Relaxed surfaces of Pd4Se (P-421c)

Miller indices refer to the conventional cell with roughly a = 5.2 Å, c = 5.7 Å. A slab's termination, or an adsorbate's site, needn't be the most stable one. Unless it was free, the lattice is the bulk crystal's, which may come from another functional.

A (100) slab (32 Pd and 8 Se atoms), relaxed in RPBE:
40
Lattice="7.8994 0 0 0.6426 7.8732 0 0 0 24.9874" pbc="T T F"
Se 7.825 0.035 7.195
Pd 0.71 2.259 7.956
Pd 4.726 6.187 8.015
Pd 5.94 0.934 8.476
Pd 2.31 4.724 8.569
Pd 7.505 6.099 8.587
Pd 3.418 2.247 8.757
Pd 5.734 3.727 9.04
Pd 2.158 7.53 9.033
Se 3.905 0.032 9.707
Se 8.119 3.977 9.679
Pd 7.769 1.545 10.567
Pd 4.107 5.416 10.598
Pd 2.26 3.106 11.146
Pd 6.502 7.023 11.088
Pd 1.301 5.798 11.227
Pd 4.97 1.862 11.258
Pd 2.443 0.262 11.742
Pd 6.718 4.201 11.757
Se 4.254 3.894 12.525
Se 8.498 7.859 12.463
Pd 0.463 2.417 13.23
Pd 4.73 6.35 13.246
Pd 5.889 0.865 13.73
Pd 2.256 4.761 13.761
Pd 7.55 5.936 13.842
Pd 3.258 1.973 13.9
Pd 5.8 3.68 14.42
Pd 2.104 7.589 14.389
Se 0.353 3.832 15.308
Se 4.621 7.826 15.28
Pd 7.81 1.476 15.947
Pd 4.052 5.475 15.955
Pd 6.788 7.161 16.23
Pd 2.418 3.047 16.4
Pd 1.268 5.855 16.418
Pd 5.043 1.908 16.512
Pd 2.28 0.271 16.973
Pd 6.58 4.46 17.031
Se 4.3 3.86 17.793

A (100) slab with C added as an adsorbate (1 C, 32 Pd and 8 Se atoms), relaxed in RPBE with the first 27 atoms held:
41
Lattice="7.8994 0 0 0.6426 7.8732 0 0 0 24.9874" pbc="T T F"
Se 7.825 0.035 5.945
Pd 0.71 2.259 6.706
Pd 4.726 6.187 6.765
Pd 5.94 0.934 7.226
Pd 2.31 4.724 7.319
Pd 7.505 6.099 7.337
Pd 3.418 2.247 7.507
Pd 5.734 3.727 7.79
Pd 2.158 7.53 7.783
Se 8.119 3.977 8.429
Se 3.905 0.032 8.457
Pd 7.769 1.545 9.317
Pd 4.107 5.416 9.348
Pd 6.502 7.023 9.838
Pd 2.26 3.106 9.896
Pd 4.97 1.862 10.008
Pd 1.301 5.798 9.977
Pd 2.443 0.262 10.492
Pd 6.718 4.201 10.507
Se 8.498 7.859 11.213
Se 4.254 3.894 11.275
Pd 0.463 2.417 11.98
Pd 4.73 6.35 11.996
Pd 5.889 0.865 12.48
Pd 2.256 4.761 12.511
Pd 3.258 1.973 12.65
Pd 7.55 5.936 12.592
Pd 5.783 3.645 13.183
Pd 1.995 7.593 13.273
Se 0.384 3.982 13.995
Se 4.74 7.835 14.046
Pd 7.657 1.671 14.789
Pd 4.202 5.534 14.757
Pd 2.465 3.206 15.105
Pd 6.981 7.134 15.091
C 1.056 7.722 15.126
Pd 4.905 1.897 15.353
Pd 1.474 5.823 15.444
Pd 2.212 0.487 15.764
Pd 6.608 4.283 15.797
Se 4.304 3.921 16.638
